Relaxed structures from a DFT study of the reaction Mo(CO)6 → Mo(CO)5* + CO (neutral ligand's displacement) on β-Si3N4(0001) with 6.0 NH2 and 6.0 NH per nm²

They can include metastable forms and reference structures, such as a clean host or a free molecule. Learned potentials proposed many of the starting structures, and made any amorphous part.

A slab (C5H45MoN69O5Si45), relaxed in r2SCAN+rVV10 with the first 60 atoms held:
170
Lattice="13.1581 0 0 -6.5791 11.3953 0 0 0 27.5" pbc="T T F"
H 10.907 0.976 6
H 6.859 1.361 6
H 1.971 1.461 6
H 4.328 4.775 6
H 0.28 5.159 6
H 8.55 5.26 6
H -2.251 8.573 6
H 6.859 8.958 6
H 1.971 9.058 6
H 4.546 1.866 6.36
H -0.657 2.727 6.36
H 9.269 3.005 6.359
H -2.033 5.664 6.36
H 5.922 6.525 6.36
H 2.689 6.803 6.359
H 4.546 9.463 6.36
H -0.657 10.323 6.36
H -3.89 10.602 6.359
N 8.772 0 7.197
Si 10.487 0.212 7.197
Si 7.731 1.379 7.197
Si 1.52 2.207 7.197
N -0.203 2.392 7.197
N 4.609 2.426 7.197
N 8.752 2.779 7.197
N 2.193 3.798 7.197
Si 3.908 4.011 7.197
Si 1.152 5.177 7.197
Si 8.099 6.006 7.197
N -1.97 6.225 7.197
N 6.376 6.191 7.197
N 2.173 6.577 7.197
N -4.386 7.597 7.197
Si -2.672 7.809 7.197
Si 7.731 8.975 7.197
Si 1.52 9.804 7.197
N -0.203 9.989 7.197
N 4.609 10.023 7.197
N -4.406 10.375 7.197
N 4.386 0 8.649
N 10.985 1.02 8.649
N 1.97 1.372 8.649
N 6.783 1.406 8.649
Si 5.059 1.591 8.649
Si -1.152 2.42 8.649
Si 9.251 3.586 8.649
N -2.193 3.799 8.649
N 4.406 4.818 8.649
N 0.203 5.205 8.649
N 8.549 5.171 8.649
Si -1.52 5.389 8.649
Si 5.427 6.218 8.649
Si 2.672 7.384 8.649
N 4.386 7.597 8.649
N -2.173 8.617 8.649
N 1.97 8.969 8.649
N 6.782 9.003 8.649
Si 5.059 9.188 8.649
Si -1.152 10.017 8.649
Si -3.908 11.183 8.649
Si 10.491 0.201 10.101
Si 7.738 1.391 10.102
Si 1.504 2.208 10.102
N -0.22 2.393 10.095
N 4.616 2.413 10.092
N 8.76 2.791 10.094
N 2.191 3.8 10.129
Si 3.913 3.998 10.099
Si 1.157 5.189 10.103
Si 8.087 6.008 10.102
N -1.96 6.212 10.096
N 6.362 6.191 10.094
N 2.182 6.591 10.094
N -4.384 7.598 10.13
Si -2.663 7.797 10.104
Si 7.739 8.987 10.102
Si 1.506 9.802 10.102
N -0.218 9.984 10.097
N 4.613 10.008 10.099
N -4.399 10.389 10.093
N 2.191 11.392 10.133
Si 2.681 7.393 11.549
N 4.383 -0.001 11.641
N 10.98 1.005 11.551
N 1.951 1.378 11.554
N 6.793 1.42 11.554
Si 5.074 1.584 11.551
Si -1.167 2.408 11.557
Si 9.245 3.604 11.555
N -2.193 3.801 11.648
N 4.412 4.798 11.552
N 0.218 5.233 11.561
N 8.529 5.176 11.555
Si -1.505 5.389 11.561
Si 5.421 6.202 11.556
N -2.164 8.597 11.561
N 1.952 8.966 11.567
N 6.796 9.014 11.555
Si 5.079 9.187 11.561
Si -1.168 10.007 11.556
Si -3.916 11.201 11.553
N 4.394 7.597 11.65
N -0.159 2.415 12.934
N 4.56 2.442 12.932
N 8.746 2.733 12.936
N 6.42 6.213 12.94
N -2.02 6.254 12.943
N 2.22 6.505 12.944
N -0.163 10.046 12.944
N 4.554 10.065 12.936
N -4.411 10.326 12.932
Si 10.472 0.246 13.025
Si 7.714 1.378 13.024
Si 1.534 2.204 13.021
Si 3.898 4.01 13.011
Si 1.146 5.156 13.025
Si 8.115 6.001 13.024
Si -2.689 7.825 13.024
Si 7.727 8.961 13.018
Si 1.534 9.835 13.006
N 8.768 0.01 13.184
N 2.192 3.794 13.171
N 8.766 7.592 13.176
H 4.141 1.811 13.616
H 9.501 2.693 13.621
H -0.509 3.069 13.632
H -2.436 5.621 13.626
H 3.031 6.34 13.551
H 6.066 6.87 13.634
H -3.665 10.292 13.626
H -0.48 10.777 13.584
H 4.408 9.465 13.742
H 1.974 7.89 14.116
N 10.881 1.18 14.409
N 6.711 1.293 14.422
N 2.1 1.382 14.429
N 4.32 4.92 14.409
N 0.152 5.107 14.427
N 8.678 5.178 14.432
N -2.273 8.743 14.423
N 6.733 8.92 14.431
N 1.834 8.851 14.47
H -1.324 9.06 14.54
H 1.779 0.438 14.589
H 11.854 1.345 14.617
H 6.034 2.028 14.562
H 8.36 4.232 14.582
H 5.288 5.144 14.578
H -0.535 5.836 14.556
H 6.248 9.771 14.673
H 0.891 8.791 14.853
H 10.37 0.933 15.244
H 7.176 1.051 15.285
H 2.064 1.927 15.279
H 3.854 4.648 15.263
H 0.624 4.892 15.294
H 8.629 5.718 15.285
H -2.693 8.456 15.294
H 7.193 8.549 15.251
C 4.309 7.519 16.41
O 5.222 6.826 16.49
Mo 2.834 8.912 16.635
C 4.401 10.195 16.557
O 5.363 10.807 16.726
C 1.499 7.425 17.104
C 1.569 10.454 17.082
O 0.928 11.353 17.398
O 0.841 6.562 17.476
C 3.306 8.852 18.539
O 3.573 8.811 19.659

A slab (C5H45MoN69O5Si45), relaxed in r2SCAN+rVV10 with the first 60 atoms held:
170
Lattice="13.1581 0 0 -6.5791 11.3953 0 0 0 27.5" pbc="T T F"
H 10.907 0.976 6
H 6.859 1.361 6
H 1.971 1.461 6
H 4.328 4.775 6
H 0.28 5.159 6
H 8.55 5.26 6
H -2.251 8.573 6
H 6.859 8.958 6
H 1.971 9.058 6
H 4.546 1.866 6.36
H -0.657 2.727 6.36
H 9.268 3.005 6.359
H -2.033 5.664 6.36
H 5.922 6.525 6.36
H 2.69 6.803 6.359
H 4.546 9.463 6.36
H -0.657 10.323 6.36
H -3.89 10.602 6.359
N 8.772 0 7.197
Si 10.487 0.212 7.197
Si 7.731 1.378 7.197
Si 1.52 2.207 7.197
N -0.203 2.392 7.197
N 4.609 2.426 7.197
N 8.752 2.779 7.197
N 2.193 3.798 7.197
Si 3.908 4.011 7.197
Si 1.152 5.177 7.197
Si 8.099 6.006 7.197
N -1.97 6.225 7.197
N 6.376 6.19 7.197
N 2.173 6.577 7.197
N -4.386 7.597 7.197
Si -2.672 7.809 7.197
Si 7.731 8.975 7.197
Si 1.52 9.804 7.197
N -0.203 9.989 7.197
N 4.609 10.023 7.197
N -4.406 10.375 7.197
N 4.386 0 8.649
N 10.985 1.02 8.649
N 1.97 1.372 8.649
N 6.782 1.406 8.649
Si 5.059 1.591 8.649
Si -1.152 2.42 8.649
Si 9.251 3.586 8.649
N -2.193 3.798 8.649
N 4.406 4.818 8.649
N 0.203 5.205 8.649
N 8.549 5.171 8.649
Si -1.52 5.39 8.649
Si 5.427 6.218 8.649
Si 2.672 7.384 8.649
N 4.386 7.597 8.649
N -2.173 8.617 8.649
N 1.97 8.969 8.649
N 6.782 9.003 8.649
Si 5.059 9.188 8.649
Si -1.152 10.017 8.649
Si -3.908 11.183 8.649
N 8.77 0 10.127
Si 10.49 0.206 10.103
Si 7.738 1.392 10.102
Si 1.505 2.206 10.103
N -0.219 2.39 10.095
N 4.617 2.41 10.095
N 8.759 2.793 10.095
N 2.192 3.798 10.128
Si 3.913 3.996 10.101
Si 1.157 5.186 10.101
Si 8.088 6.007 10.102
N -1.962 6.212 10.094
N 6.362 6.19 10.094
N 2.179 6.59 10.092
N -4.383 7.597 10.128
Si -2.662 7.798 10.103
Si 7.74 8.985 10.102
Si 1.506 9.806 10.097
N -0.219 9.985 10.101
N 4.612 10.01 10.101
N -4.397 10.388 10.096
Si 2.67 7.397 11.547
N 10.971 1.016 11.553
N 1.957 1.375 11.555
N 6.797 1.42 11.556
Si 5.077 1.586 11.558
Si -1.166 2.409 11.556
Si 9.247 3.603 11.556
N -2.193 3.801 11.648
N 4.408 4.799 11.553
N 0.213 5.219 11.553
N 8.529 5.175 11.555
Si -1.506 5.387 11.556
Si 5.416 6.2 11.552
N 4.388 7.592 11.649
N -2.165 8.597 11.56
N 1.963 8.978 11.553
N 6.798 9.002 11.559
Si 5.079 9.18 11.554
Si -1.156 9.999 11.569
Si -3.908 11.199 11.557
N -2.186 11.391 11.658
N -0.156 2.413 12.934
N 4.559 2.453 12.936
N 8.752 2.735 12.941
N 6.421 6.206 12.936
N -2.017 6.252 12.938
N 2.186 6.504 12.928
N 4.581 10.065 12.929
N -4.41 10.328 12.939
Si 10.492 0.239 13.032
Si 7.722 1.375 13.024
Si 1.538 2.204 13.022
Si 3.894 4.022 13.018
Si 1.135 5.149 13.017
Si 8.117 5.998 13.024
Si -2.686 7.822 13.024
Si 7.735 8.959 13.018
Si 1.551 9.84 13.003
N -0.144 10.006 12.963
N 8.785 0.016 13.177
N 2.19 3.796 13.174
N 8.767 7.588 13.173
H 4.137 1.821 13.617
H 9.499 2.708 13.632
H -0.498 3.081 13.624
H -2.422 5.617 13.625
H 2.966 6.399 13.58
H -3.653 10.276 13.622
H -0.475 10.703 13.634
H 6.027 6.806 13.654
H 4.891 9.612 13.781
H 1.669 7.945 14.226
H 3.051 8.734 14.272
N 10.947 1.099 14.442
N 6.705 1.295 14.41
N 2.11 1.388 14.429
N 4.322 4.935 14.423
N 0.141 5.09 14.423
N 8.673 5.182 14.435
N -2.266 8.74 14.415
N 2.05 8.878 14.407
H 6.012 2.024 14.504
N 6.754 8.959 14.455
H 1.835 0.432 14.589
H 11.909 1.351 14.6
H 8.359 4.24 14.613
H 5.305 5.068 14.615
H -0.531 5.829 14.564
H -1.298 8.977 14.562
H 6.502 9.863 14.835
H 7.128 8.402 15.212
H 10.44 0.92 15.295
H 7.186 1.139 15.283
H 2.097 1.93 15.281
H 3.821 4.678 15.263
H 0.631 4.87 15.279
H 8.704 5.732 15.282
H -2.713 8.48 15.282
Mo 2.032 9.078 16.744
C 2.132 7.036 16.843
C 2.032 11.103 16.815
C 4.064 9.178 16.869
O 8.662 0.85 16.961
O 2.217 5.899 16.987
C 0 9.047 16.972
O 5.187 9.266 17.094
O -1.109 9.043 17.268
C 2.075 9.093 18.714
O 2.102 9.094 19.865

A slab (C5H45MoN69O5Si45), relaxed in r2SCAN+rVV10 with the first 60 atoms held:
170
Lattice="13.1581 0 0 -6.5791 11.3953 0 0 0 27.5" pbc="T T F"
H 10.907 0.976 6
H 6.859 1.361 6
H 1.971 1.461 6
H 4.328 4.775 6
H 0.28 5.159 6
H 8.55 5.26 6
H -2.251 8.573 6
H 6.859 8.958 6
H 1.971 9.058 6
H 4.546 1.866 6.36
H -0.657 2.727 6.36
H 9.268 3.005 6.359
H -2.033 5.664 6.36
H 5.922 6.525 6.36
H 2.69 6.803 6.359
H 4.546 9.463 6.36
H -0.657 10.323 6.36
H -3.89 10.602 6.359
N 8.772 0 7.197
Si 10.487 0.212 7.197
Si 7.731 1.378 7.197
Si 1.52 2.207 7.197
N -0.203 2.392 7.197
N 4.609 2.426 7.197
N 8.752 2.779 7.197
N 2.193 3.798 7.197
Si 3.908 4.011 7.197
Si 1.152 5.177 7.197
Si 8.099 6.006 7.197
N -1.97 6.225 7.197
N 6.376 6.19 7.197
N 2.173 6.577 7.197
N -4.386 7.597 7.197
Si -2.672 7.809 7.197
Si 7.731 8.975 7.197
Si 1.52 9.804 7.197
N -0.203 9.989 7.197
N 4.609 10.023 7.197
N -4.406 10.375 7.197
N 4.386 0 8.649
N 10.985 1.02 8.649
N 1.97 1.372 8.649
N 6.782 1.406 8.649
Si 5.059 1.591 8.649
Si -1.152 2.42 8.649
Si 9.251 3.586 8.649
N -2.193 3.798 8.649
N 4.406 4.818 8.649
N 0.203 5.205 8.649
N 8.549 5.171 8.649
Si -1.52 5.39 8.649
Si 5.427 6.218 8.649
Si 2.672 7.384 8.649
N 4.386 7.597 8.649
N -2.173 8.617 8.649
N 1.97 8.969 8.649
N 6.782 9.003 8.649
Si 5.059 9.188 8.649
Si -1.152 10.017 8.649
Si -3.908 11.183 8.649
Si 10.491 0.201 10.101
Si 7.737 1.391 10.103
Si 1.504 2.208 10.102
N -0.221 2.393 10.095
N 4.615 2.413 10.092
N 8.76 2.791 10.094
N 2.191 3.8 10.129
Si 3.912 3.998 10.1
Si 1.157 5.189 10.104
Si 8.087 6.008 10.102
N -1.96 6.212 10.096
N 6.362 6.191 10.094
N 2.182 6.591 10.094
N -4.384 7.598 10.13
Si -2.663 7.797 10.104
Si 7.738 8.987 10.102
Si 1.506 9.803 10.102
N -0.219 9.984 10.097
N 4.613 10.008 10.099
N -4.4 10.389 10.093
N 2.19 11.392 10.133
Si 2.681 7.393 11.55
N 4.383 -0.001 11.641
N 10.98 1.005 11.552
N 1.951 1.378 11.554
N 6.793 1.42 11.554
Si 5.073 1.584 11.551
Si -1.167 2.408 11.557
Si 9.245 3.604 11.555
N -2.193 3.801 11.648
N 4.412 4.798 11.553
N 0.218 5.233 11.562
N 8.53 5.176 11.555
Si -1.505 5.389 11.562
Si 5.421 6.202 11.556
N -2.164 8.597 11.561
N 1.952 8.966 11.567
N 6.796 9.014 11.556
Si 5.079 9.187 11.561
Si -1.168 10.007 11.556
Si -3.916 11.2 11.554
N 4.394 7.597 11.651
N -0.159 2.415 12.935
N 4.559 2.442 12.932
N 8.746 2.733 12.936
N 6.42 6.213 12.94
N -2.019 6.254 12.943
N 2.22 6.506 12.945
N -0.163 10.046 12.944
N 4.553 10.065 12.937
N -4.412 10.326 12.933
Si 10.472 0.246 13.025
Si 7.713 1.379 13.024
Si 1.533 2.204 13.022
Si 3.897 4.01 13.011
Si 1.146 5.157 13.025
Si 8.116 6.001 13.025
Si -2.689 7.825 13.024
Si 7.727 8.96 13.019
Si 1.534 9.836 13.006
N 8.768 0.011 13.184
N 2.192 3.795 13.172
N 8.767 7.592 13.176
H 4.141 1.811 13.616
H 9.5 2.694 13.622
H -0.51 3.068 13.633
H -2.434 5.621 13.627
H 3.03 6.342 13.552
H 6.067 6.87 13.634
H -3.666 10.291 13.627
H -0.48 10.777 13.585
H 4.405 9.465 13.741
H 1.97 7.891 14.12
N 10.881 1.179 14.41
N 6.71 1.295 14.422
N 2.1 1.382 14.429
N 4.32 4.921 14.409
N 0.153 5.109 14.43
N 8.679 5.178 14.432
N -2.273 8.743 14.423
N 6.732 8.917 14.43
N 1.835 8.854 14.471
H -1.324 9.057 14.543
H 1.778 0.438 14.589
H 11.854 1.343 14.619
H 6.032 2.03 14.558
H 8.359 4.233 14.584
H 5.289 5.144 14.577
H -0.533 5.838 14.561
H 6.244 9.768 14.669
H 0.894 8.801 14.858
H 10.369 0.932 15.244
H 7.177 1.062 15.287
H 2.063 1.926 15.28
H 3.856 4.648 15.264
H 0.626 4.889 15.295
H 8.631 5.719 15.284
H -2.695 8.455 15.294
H 7.194 8.551 15.252
C 4.29 7.515 16.426
O 5.2 6.82 16.508
C 4.418 10.188 16.549
Mo 2.832 8.931 16.637
O 5.382 10.796 16.716
C 1.456 7.487 17.127
C 1.622 10.517 17.068
O 7.608 0.055 17.382
O 0.769 6.654 17.513
C 3.3 8.889 18.542
O 3.564 8.864 19.663
